Relaxed surfaces of ZrSnCs2Te4 (P2/c)

Miller indices refer to the conventional cell with roughly a = 9.1 Å, b = 9.1 Å, c = 7.7 Å, beta = 107.1°. A slab's termination, or an adsorbate's site, needn't be the most stable one. Unless it was free, the lattice is the bulk crystal's, which may come from another functional.

A (10-1) slab (8 Cs, 4 Sn, 16 Te and 4 Zr atoms), relaxed in r2SCAN+rVV10:
32
Lattice="9.0281 0 0 0 10.0544 0 0 0 27.1057" pbc="T T F"
Cs 7.884 4.031 8.081
Cs 3.35 3.909 8.208
Te 0.878 7.17 8.186
Te 5.76 7.08 8.392
Sn 3.355 8.982 8.737
Te 5.861 1.002 8.774
Te 0.879 1.04 8.99
Zr 7.839 8.958 9.057
Cs 1.065 5.944 11.688
Te 3.192 8.988 11.66
Sn 5.59 1.009 11.815
Te 7.93 8.935 11.816
Zr 1.141 1.041 11.861
Cs 5.549 5.922 11.898
Te 3.199 2.976 11.953
Te 7.959 3.002 12.281
Te 1.069 0.803 14.824
Te 5.829 0.829 15.152
Zr 7.888 2.764 15.245
Cs 3.479 7.937 15.208
Sn 3.439 2.795 15.29
Te 1.098 4.924 15.289
Te 5.836 4.871 15.445
Cs 7.963 7.915 15.418
Zr 1.189 4.901 18.049
Te 8.149 2.764 18.116
Te 3.167 2.802 18.332
Sn 5.673 4.877 18.369
Te 3.268 6.779 18.714
Te 8.15 6.689 18.92
Cs 5.678 9.95 18.897
Cs 1.144 9.828 19.024

A (121) slab (16 Cs, 8 Sn, 32 Te and 8 Zr atoms), relaxed in r2SCAN+rVV10:
64
Lattice="13.5129 0 0 -1.8195 13.4078 0 0 0 27.2505" pbc="T T F"
Cs 6.43 7.484 8.192
Cs 9.39 10.755 8.165
Te 7.443 3.554 8.33
Te 10.122 6.779 8.302
Te -0.405 10.454 8.3
Te 4.639 0.498 8.402
Cs 0.626 0.665 8.387
Cs 3.436 4.052 8.383
Te 10.3 1.084 8.802
Sn -0.368 7.46 8.811
Sn 2.528 10.84 8.775
Te -0.407 4.145 8.904
Te 2.843 7.601 9.042
Te 5.813 11.291 8.952
Zr 7.375 0.736 9.119
Zr 10.265 4.055 9.088
Te 2.743 10.728 11.725
Te 10.223 4.171 11.833
Cs 6.532 4.512 11.849
Te -0.127 7.542 11.767
Zr 2.778 7.715 11.818
Cs 9.567 7.821 11.813
Cs -1.074 11.099 11.827
Te 7.344 0.696 11.877
Zr 5.779 11.063 11.893
Sn 10.521 1.015 12.011
Cs 3.658 1.071 11.959
Sn -0.142 4.369 11.95
Te 5.752 8.183 12
Te 8.62 11.336 12.046
Te 2.924 4.823 12.322
Te 0.039 1.298 12.462
Te 5.622 11.292 14.788
Te 2.738 7.766 14.928
Te 10.555 1.253 15.205
Sn 8.653 11.574 15.24
Te -0.091 4.406 15.25
Sn 5.804 8.221 15.3
Cs 2.004 11.518 15.291
Zr -0.117 1.527 15.357
Cs 6.735 1.49 15.424
Cs 9.607 4.768 15.438
Zr 2.883 4.874 15.433
Cs -0.87 8.077 15.401
Te 8.952 8.418 15.417
Te 11.83 11.893 15.374
Te 2.919 1.861 15.525
Te 5.789 5.047 15.484
Zr 11.799 11.853 18.131
Te 2.818 4.988 18.208
Zr 8.909 8.534 18.162
Te -0.151 1.299 18.299
Te 6.069 8.444 18.347
Sn 6.03 5.13 18.439
Te 8.875 11.505 18.449
Sn 3.134 1.75 18.476
Te 1.023 12.091 18.849
Te 9.052 5.811 18.949
Cs 2.226 8.537 18.867
Te 11.732 9.035 18.921
Cs 5.035 11.924 18.863
Te 6.066 2.135 18.95
Cs 9.784 1.835 19.086
Cs 12.744 5.106 19.059

A (010) slab (8 Cs, 4 Sn, 16 Te and 4 Zr atoms), relaxed in r2SCAN+rVV10:
32
Lattice="7.6648 0 0 2.6742 8.7284 0 0 0 32.2498" pbc="T T F"
Cs 7.086 4.364 7.798
Te 4.571 1.683 8.373
Te 9.6 7.045 8.373
Sn 1.916 0 8.556
Zr 5.749 0 10.251
Cs 3.253 4.364 10.48
Te 0.578 1.616 10.563
Te 5.928 7.112 10.563
Te 4.405 1.553 12.61
Te 9.766 7.176 12.61
Cs 7.086 4.364 12.667
Zr 1.916 0 12.854
Te 0.747 1.655 14.842
Te 5.76 7.073 14.842
Sn 5.749 0 14.91
Cs 3.253 4.364 14.989
Sn 1.916 0 17.339
Cs 7.086 4.364 17.261
Te 4.579 1.655 17.408
Te 9.592 7.073 17.408
Zr 5.749 0 19.396
Te 0.573 1.553 19.639
Cs 3.253 4.364 19.583
Te 5.934 7.176 19.639
Te 4.411 1.616 21.687
Te 9.761 7.112 21.687
Cs 7.086 4.364 21.77
Zr 1.916 0 21.999
Sn 5.749 0 23.693
Te 0.739 1.683 23.877
Te 5.768 7.045 23.877
Cs 3.253 4.364 24.452

A (011) slab (8 Cs, 4 Sn, 16 Te and 4 Zr atoms), relaxed in r2SCAN+rVV10 with the first 16 atoms held:
32
Lattice="9.1289 0 0 -2.2453 11.6282 0 0 0 26.604" pbc="T T F"
Te 1.797 2.35 11.088
Zr -1.684 11.373 11.149
Cs 4.003 5.508 11.19
Te 6.324 8.576 11.183
Te 0.674 6.669 12.301
Sn -0.561 3.799 12.578
Cs 2.88 9.631 12.563
Te 7.447 0.863 12.724
Te -0.564 10.765 13.88
Cs 4.003 1.997 14.041
Sn 7.445 7.829 14.026
Te 6.209 4.959 14.303
Te 0.559 3.052 15.421
Cs 2.88 6.12 15.413
Zr 8.568 0.255 15.455
Te 5.087 9.278 15.516
Cs 4.083 8.951 8.012
Te 1.588 6.234 8.238
Sn 0.358 3.209 8.646
Te 8.321 0.381 8.743
Cs 4.888 1.728 9
Te 7.284 4.782 9.715
Te 0.548 10.075 9.663
Zr -0.339 7.327 9.885
Zr 7.222 4.301 16.719
Te 6.335 1.553 16.941
Te -0.4 6.846 16.889
Cs 1.996 9.9 17.604
Te -1.438 11.247 17.86
Sn 6.525 8.419 17.958
Te 5.295 5.394 18.366
Cs 2.8 2.677 18.592
